Relaxed structures: Pnma TiSi(110) on I-42d AgAlTe2(110)

3 cells of TiSi(110) on 2 of AgAlTe2(110), with [1-11] along [1-10]; the film is strained by +1.5% and −4.6% in the plane and +0.9% along its normal. The learned potential PET-MAD placed the film on the substrate, for up to three pairs of terminations. DFT then relaxed up to 6 Å on each side of the interface, with the rest of the substrate held and the rest of the film rigid, and the same atoms of each slab alone.

The interface (18 Ag, 18 Al, 48 Si, 36 Te and 48 Ti atoms), relaxed in r2SCAN+rVV10:
168
Lattice="5.355 7.1874 0 -9.6467 7.1874 0 0 0 46.08" pbc="T T F"
Te 0.201 2.845 7.072
Te -1.945 10.032 7.072
Te -4.881 6.291 7.719
Te 2.62 6.29 7.719
Ag -0.341 0.499 8.34
Al 2.142 3.804 8.334
Ag -2.487 7.686 8.34
Al -0.003 10.992 8.334
Ag -0.656 3.458 9.621
Ag -2.802 10.646 9.621
Te -3.523 2.705 9.809
Te -5.669 9.892 9.809
Al -5.912 7.269 9.897
Al 1.588 7.269 9.897
Te -8.35 6.293 10.044
Te -0.849 6.293 10.044
Te -4.636 6.362 12.033
Te 2.865 6.362 12.033
Al 0 0 12.124
Ag -4.823 3.594 12.124
Ag 2.677 3.594 12.124
Al -2.146 7.187 12.124
Te 0.079 2.622 12.214
Te -2.067 9.81 12.214
Te -0.994 6.216 14.273
Te -3.14 13.403 14.273
Al -1.073 3.594 14.364
Ag -5.896 7.187 14.364
Ag 1.605 7.187 14.364
Al -3.219 10.781 14.364
Te -3.563 2.768 14.455
Te -5.709 9.956 14.455
Te 0.187 2.768 16.514
Te -1.959 9.956 16.514
Ag 0 0 16.605
Al -4.823 3.594 16.605
Al 2.677 3.594 16.605
Ag -2.146 7.187 16.605
Te -4.745 6.216 16.696
Te 2.756 6.216 16.696
Ag -1.073 3.594 18.846
Al -5.896 7.187 18.846
Al 1.605 7.187 18.846
Te -5.818 9.81 18.755
Te 1.683 9.81 18.755
Ag -3.219 10.781 18.846
Te -8.386 6.362 18.937
Te -0.886 6.362 18.937
Te -4.622 6.336 20.983
Te 2.911 6.264 20.958
Al -0.009 0.026 21.073
Al -2.154 7.203 21.055
Te -1.999 9.802 21.071
Te 0.035 2.629 21.194
Ag -4.709 3.536 21.215
Ag -6.949 10.62 21.198
Te -8.291 6.214 23.095
Te -0.851 6.174 23.079
Ag 1.678 7.369 23.138
Ag -5.809 7.613 23.134
Al -3.361 10.777 23.067
Al -1.164 3.576 23.346
Te -3.646 2.846 23.683
Te -5.8 10.253 23.741
Te -1.913 9.967 25.107
Te -4.327 6.266 25.235
Te 0.311 2.861 25.418
Ag -1.083 7.39 25.545
Ag -3.963 13.375 25.586
Te 2.46 6.758 25.887
Al -4.837 3.803 26.103
Al -6.593 10.294 26.702
Ti -3.867 10.457 27.147
Ti -1.062 1.011 27.229
Ti -2.607 5.687 27.282
Si -5.397 12.501 27.438
Si -2.671 3.045 27.485
Si -4.069 7.834 27.462
Si -0.244 6.376 27.668
Si -1.599 11.328 27.745
Si -8.36 8.686 27.783
Ti -0.297 3.838 28.142
Ti -1.702 8.656 28.196
Ti -3.1 13.4 28.306
Ti 2.032 5.984 28.698
Ti -6.153 8.46 28.805
Si 0.672 8.221 28.938
Ti 0.555 10.75 28.851
Si -6.068 5.908 28.988
Si 2.015 3.459 29.084
Si -2.538 4.471 29.439
Si 4.265 6.888 29.382
Si -3.906 9.316 29.42
Ti -2.434 1.816 29.824
Ti -3.834 6.642 29.828
Ti -5.301 11.401 29.831
Ti 0.545 1.475 30.288
Ti -0.913 6.265 30.26
Ti -2.296 11.098 30.3
Si -0.796 3.592 30.704
Si -2.216 8.391 30.718
Si -3.676 13.178 30.74
Si -5.394 4.697 31.007
Si 1.372 7.073 30.951
Si -6.834 9.464 31.016
Ti 1.432 4.524 31.39
Ti -6.784 6.912 31.391
Ti 0.008 9.304 31.366
Ti -3.116 4.194 31.913
Ti 3.659 6.6 31.879
Ti -4.541 8.998 31.898
Si -4.502 6.46 32.3
Si 2.273 8.842 32.292
Si -5.941 11.247 32.302
Si -0.871 5.109 32.583
Si -9.095 7.503 32.599
Si -2.294 9.905 32.589
Ti -0.783 2.437 33.016
Ti -2.214 7.228 33.016
Ti -3.644 12.02 33.016
Ti 0.768 6.866 33.477
Ti -7.448 9.262 33.477
Ti -0.662 11.658 33.477
Si 0.842 4.181 33.908
Si -7.374 6.577 33.908
Si -0.588 8.973 33.908
Si -3.735 5.237 34.168
Si 3.051 7.632 34.168
Si -5.165 10.028 34.168
Ti 3.083 5.093 34.547
Ti -5.133 7.489 34.547
Ti 1.653 9.884 34.547
Ti -1.475 4.781 35.104
Ti 5.311 7.177 35.104
Ti -2.906 9.572 35.104
Si -1.427 2.204 35.492
Si -2.857 6.996 35.492
Si -4.288 11.787 35.492
Si 0.737 5.702 35.732
Si -7.479 8.098 35.732
Si -0.693 10.494 35.732
Ti 0.823 3.002 36.207
Ti -0.607 7.793 36.207
Ti -2.038 12.585 36.207
Ti -4.414 5.046 36.615
Ti 2.372 7.442 36.615
Ti -5.844 9.838 36.615
Si 2.469 4.79 36.998
Si -5.747 7.186 36.998
Si 1.038 9.582 36.998
Si -0.787 1.038 37.574
Si -2.217 5.83 37.574
Si -3.648 10.621 37.574
Ti -2.089 3.289 37.674
Ti -3.519 8.081 37.674
Ti -4.95 12.873 37.674
Ti 0.17 5.349 38.166
Ti -8.046 7.745 38.166
Ti -1.261 10.14 38.166
Si 0.176 2.813 38.812
Si -1.254 7.605 38.812
Si -2.685 12.397 38.812
Si -4.292 3.682 39.015
Si 2.493 6.077 39.015
Si -5.723 8.473 39.015
Ti 2.553 3.469 39.067
Ti -5.664 5.865 39.067
Ti 1.122 8.261 39.067

The strained slab of Pnma TiSi(110) alone (48 Si and 48 Ti atoms), relaxed in r2SCAN+rVV10:
96
Lattice="5.355 7.1874 0 -9.6467 7.1874 0 0 0 25.6" pbc="T T F"
Ti -1.191 1.011 6.939
Ti -2.621 5.803 6.939
Ti -4.052 10.594 6.939
Si -2.591 3.188 7.005
Si -4.022 7.98 7.005
Si -5.452 12.771 7.005
Si 1.178 1.64 7.22
Si -0.252 6.432 7.22
Si -1.683 11.223 7.22
Ti -0.262 3.917 7.839
Ti -1.692 8.708 7.839
Ti -3.123 13.5 7.839
Ti -4.776 3.566 8.347
Ti 2.01 5.962 8.347
Ti -6.206 8.357 8.347
Si 2.123 3.425 8.458
Si -6.093 5.821 8.458
Si 0.693 8.217 8.458
Si -2.543 4.475 9.02
Si 4.242 6.87 9.02
Si -3.974 9.266 9.02
Ti -2.436 1.823 9.38
Ti -3.867 6.615 9.38
Ti -5.297 11.406 9.38
Ti 0.517 1.47 9.835
Ti -0.913 6.262 9.835
Ti -2.344 11.053 9.835
Si -0.81 3.581 10.299
Si -2.241 8.373 10.299
Si -3.672 13.165 10.299
Si -5.43 4.674 10.534
Si 1.355 7.069 10.534
Si -6.861 9.465 10.534
Ti 1.417 4.506 10.928
Ti -6.799 6.902 10.928
Ti -0.014 9.297 10.928
Ti -3.146 4.178 11.47
Ti 3.639 6.574 11.47
Ti -4.577 8.969 11.47
Si -4.534 6.431 11.851
Si 2.252 8.826 11.851
Si -5.964 11.222 11.851
Si -0.896 5.097 12.152
Si -9.112 7.493 12.152
Si -2.326 9.889 12.152
Ti -0.812 2.417 12.572
Ti -2.243 7.208 12.572
Ti -3.674 12 12.572
Ti 0.739 6.846 13.034
Ti -7.477 9.242 13.034
Ti -0.692 11.637 13.034
Si 0.813 4.161 13.464
Si -7.403 6.557 13.464
Si -0.618 8.952 13.464
Si -3.764 5.216 13.725
Si 3.022 7.612 13.725
Si -5.194 10.008 13.725
Ti 3.054 5.073 14.104
Ti -5.162 7.468 14.104
Ti 1.623 9.864 14.104
Ti -1.504 4.761 14.661
Ti 5.281 7.156 14.661
Ti -2.935 9.552 14.661
Si -1.456 2.184 15.048
Si -2.887 6.976 15.048
Si -4.317 11.767 15.048
Si 0.708 5.682 15.289
Si -7.508 8.078 15.289
Si -0.723 10.474 15.289
Ti 0.794 2.982 15.764
Ti -0.637 7.773 15.764
Ti -2.067 12.565 15.764
Ti -4.443 5.026 16.172
Ti 2.342 7.422 16.172
Ti -5.874 9.818 16.172
Si 2.439 4.77 16.555
Si -5.777 7.166 16.555
Si 1.009 9.562 16.555
Si -0.816 1.018 17.131
Si -2.246 5.81 17.131
Si -3.677 10.601 17.131
Ti -2.118 3.269 17.231
Ti -3.549 8.061 17.231
Ti -4.979 12.852 17.231
Ti 0.14 5.329 17.722
Ti -8.076 7.724 17.722
Ti -1.29 10.12 17.722
Si 0.147 2.793 18.369
Si -1.284 7.585 18.369
Si -2.714 12.376 18.369
Ti 2.523 3.449 18.624
Si -4.322 3.662 18.572
Ti -5.693 5.845 18.624
Si 2.464 6.057 18.572
Ti 1.093 8.24 18.624
Si -5.752 8.453 18.572

The interface (18 Ag, 18 Al, 48 Si, 36 Te and 48 Ti atoms), relaxed in r2SCAN+rVV10:
168
Lattice="5.355 7.1874 0 -9.6467 7.1874 0 0 0 46.08" pbc="T T F"
Te 0.201 2.845 6.825
Te -1.945 10.032 6.825
Te -4.881 6.291 7.472
Te 2.62 6.29 7.472
Ag -0.341 0.499 8.093
Al 2.142 3.804 8.087
Ag -2.487 7.686 8.093
Al -0.003 10.992 8.087
Ag -0.656 3.458 9.374
Ag -2.802 10.646 9.374
Te -3.523 2.705 9.562
Te -5.669 9.892 9.562
Al -5.912 7.269 9.65
Al 1.588 7.269 9.65
Te -8.35 6.293 9.798
Te -0.849 6.293 9.798
Te -4.636 6.362 11.786
Te 2.865 6.362 11.786
Al 0 0 11.877
Ag -4.823 3.594 11.877
Ag 2.677 3.594 11.877
Al -2.146 7.187 11.877
Te 0.079 2.622 11.968
Te -2.067 9.81 11.968
Te -0.994 6.216 14.027
Te -3.14 13.403 14.027
Al -1.073 3.594 14.117
Ag -5.896 7.187 14.117
Ag 1.605 7.187 14.117
Al -3.219 10.781 14.117
Te -3.563 2.768 14.208
Te -5.709 9.956 14.208
Te 0.187 2.768 16.267
Te -1.959 9.956 16.267
Ag 0 0 16.358
Al -4.823 3.594 16.358
Al 2.677 3.594 16.358
Te -4.745 6.216 16.449
Te 2.756 6.216 16.449
Ag -2.146 7.187 16.358
Te -5.818 9.81 18.508
Te 1.683 9.81 18.508
Ag -1.073 3.594 18.599
Al -5.896 7.187 18.599
Al 1.605 7.187 18.599
Ag -3.219 10.781 18.599
Te -8.386 6.362 18.69
Te -0.886 6.362 18.69
Ag 2.494 3.663 20.689
Te -4.584 6.203 20.706
Te 2.793 6.403 20.784
Al -2.154 7.188 20.817
Al 5.272 7.238 20.767
Te -1.848 9.798 20.827
Te -0.041 2.652 20.943
Ag 0.858 10.523 21.254
Te -5.649 9.979 22.849
Al -3.2 10.816 22.815
Ag -5.936 7.227 22.862
Te -3.239 13.436 22.879
Te -0.979 6.212 22.956
Ag 1.569 7.421 23.051
Al -1.102 3.553 23.177
Te -3.486 2.815 23.868
Te 0.674 2.648 24.973
Te -2.024 10.122 25.033
Ag -2.281 7.32 25.137
Al -6.481 10.739 25.213
Ag -9.213 7.003 25.514
Te -6.067 6.608 25.645
Te 1.922 5.978 25.693
Al -5.036 4.17 26.343
Si -2.766 5.419 26.702
Si -4.615 10.038 26.785
Si 3.568 7.703 26.884
Ti -2.8 2.846 27.167
Ti -5.596 12.324 27.328
Ti -4.121 7.528 27.409
Ti -2.565 11.871 27.57
Ti 0.186 2.274 27.671
Ti -1.11 7.179 27.789
Si -1.01 4.501 27.919
Si -3.937 14.046 28.032
Si -2.469 9.286 28.069
Si -7.049 10.29 28.139
Si 1.223 8.005 28.223
Si -5.687 5.544 28.431
Ti 1.221 5.398 28.668
Ti -7.041 7.736 28.761
Ti -0.217 10.155 28.789
Ti -3.356 5.095 29.271
Ti -4.791 9.819 29.343
Ti 3.454 7.417 29.395
Si -3.301 2.521 29.675
Si 3.408 4.837 29.701
Si -4.798 7.293 29.76
Si -2.528 10.752 29.946
Si 0.333 1.145 29.963
Si -1.076 5.922 29.961
Ti -1.015 3.266 30.368
Ti -2.451 8.048 30.388
Ti -3.916 12.837 30.369
Ti 1.957 2.883 30.811
Ti 0.546 7.713 30.824
Ti -6.267 5.308 30.898
Si 0.637 5.024 31.252
Si -7.612 7.416 31.282
Si -0.819 9.819 31.285
Si -3.961 6.076 31.573
Si 2.817 8.501 31.574
Si -5.406 10.873 31.573
Ti -3.935 3.542 31.962
Ti 2.858 5.946 31.964
Ti -5.368 8.334 31.985
Ti -0.25 0.847 32.473
Ti -1.68 5.639 32.473
Ti -3.111 10.43 32.473
Si -1.649 3.092 32.877
Si -3.079 7.884 32.877
Si -4.51 12.675 32.877
Si 0.546 6.548 33.158
Si -7.67 8.944 33.158
Si -0.884 11.34 33.158
Ti 0.62 3.863 33.587
Ti -7.596 6.259 33.587
Ti -0.811 8.654 33.587
Ti -4.606 5.903 34.026
Ti 2.179 8.299 34.026
Ti -6.037 10.695 34.026
Si 2.256 5.607 34.456
Si -5.96 8.002 34.456
Si 0.826 10.398 34.456
Si -0.891 1.859 34.725
Si -2.322 6.651 34.725
Si -3.752 11.442 34.725
Ti -2.304 4.111 35.163
Ti 4.481 6.507 35.163
Ti -3.735 8.902 35.163
Ti -0.058 6.2 35.668
Ti -8.274 8.596 35.668
Ti -1.488 10.992 35.668
Si -0.016 3.622 36.037
Si -1.446 8.414 36.037
Si -2.877 13.205 36.037
Si -4.605 4.714 36.319
Si 2.18 7.11 36.319
Si -6.036 9.506 36.319
Ti 2.253 4.429 36.736
Ti -5.963 6.825 36.736
Ti 0.822 9.22 36.736
Ti -1.583 1.69 37.136
Ti -3.013 6.481 37.136
Ti -4.444 11.273 37.136
Si -2.936 3.83 37.764
Si 3.849 6.226 37.764
Si -4.367 8.622 37.764
Si 0.575 2.487 38.132
Si -0.856 7.278 38.132
Si -2.286 12.07 38.132
Ti -0.662 4.753 38.172
Ti -8.878 7.149 38.172
Ti -2.092 9.545 38.172
Ti -5.293 4.34 38.699
Ti 1.493 6.736 38.699
Ti -6.723 9.132 38.699
Si 1.702 4.189 39.292
Si -6.514 6.585 39.292
Si 0.271 8.981 39.292

The strained slab of Pnma TiSi(110) alone (48 Si and 48 Ti atoms), relaxed in r2SCAN+rVV10:
96
Lattice="5.355 7.1874 0 -9.6467 7.1874 0 0 0 25.6" pbc="T T F"
Si -2.92 5.317 6.518
Si 3.866 7.713 6.519
Si -4.352 10.108 6.519
Ti -2.696 2.752 7.117
Ti -4.127 7.543 7.118
Ti -5.558 12.336 7.117
Ti 0.207 2.35 7.592
Ti -1.224 7.141 7.592
Ti -2.655 11.932 7.592
Si -1.03 4.544 7.674
Si -9.246 6.94 7.674
Si -2.461 9.336 7.674
Si -5.657 5.526 7.969
Si 1.128 7.921 7.969
Si -7.087 10.317 7.968
Ti 1.154 5.343 8.6
Ti -7.062 7.739 8.6
Ti -0.277 10.134 8.6
Ti -3.396 4.998 9.075
Ti 3.39 7.393 9.075
Ti -4.826 9.789 9.076
Si 3.399 4.844 9.476
Si -4.817 7.239 9.476
Si 1.968 9.635 9.475
Si 0.274 1.106 9.758
Si -1.157 5.897 9.758
Si -2.587 10.689 9.759
Ti -1.086 3.243 10.133
Ti -2.516 8.034 10.133
Ti -3.947 12.826 10.133
Ti 1.899 2.889 10.591
Ti -6.317 5.285 10.591
Ti 0.468 7.681 10.591
Si 0.552 4.997 11.067
Si -7.664 7.393 11.067
Si -0.878 9.788 11.067
Si -4.019 6.058 11.331
Si 2.766 8.453 11.331
Si -5.45 10.849 11.331
Ti -3.992 3.521 11.731
Ti 2.793 5.917 11.731
Ti -5.423 8.313 11.731
Ti -0.312 0.827 12.245
Ti -1.742 5.618 12.245
Ti -3.173 10.41 12.245
Si -1.711 3.072 12.649
Si -3.142 7.863 12.649
Si -4.572 12.655 12.649
Si 0.484 6.528 12.93
Si -7.732 8.923 12.93
Si -0.946 11.319 12.93
Ti 0.558 3.842 13.359
Ti -7.658 6.238 13.359
Ti -0.873 8.634 13.359
Ti -4.668 5.882 13.798
Ti 2.117 8.278 13.798
Ti -6.099 10.674 13.798
Si 2.194 5.586 14.228
Si -6.022 7.982 14.228
Si 0.764 10.378 14.228
Si -0.953 1.839 14.497
Si -2.384 6.63 14.497
Si -3.814 11.422 14.497
Ti -2.367 4.09 14.935
Ti 4.419 6.486 14.935
Ti -3.797 8.882 14.935
Ti -0.12 6.18 15.44
Ti -8.336 8.576 15.44
Ti -1.55 10.971 15.44
Si -0.078 3.601 15.809
Si -1.508 8.393 15.809
Si -2.939 13.184 15.809
Si -4.668 4.694 16.091
Si 2.118 7.089 16.091
Si -6.098 9.485 16.091
Ti 2.191 4.408 16.508
Ti -6.026 6.804 16.508
Ti 0.76 9.2 16.508
Ti -1.645 1.669 16.907
Ti -3.075 6.461 16.907
Ti -4.506 11.252 16.907
Si -2.998 3.809 17.536
Si 3.787 6.205 17.536
Si -4.429 8.601 17.536
Si 0.513 2.466 17.904
Ti -0.724 4.733 17.944
Ti -8.94 7.129 17.944
Si -0.918 7.258 17.904
Ti -2.155 9.524 17.944
Si -2.348 12.049 17.904
Ti -5.355 4.32 18.471
Ti 1.431 6.715 18.471
Ti -6.785 9.111 18.471
Si 1.64 4.169 19.064
Si -6.577 6.565 19.064
Si 0.209 8.96 19.064
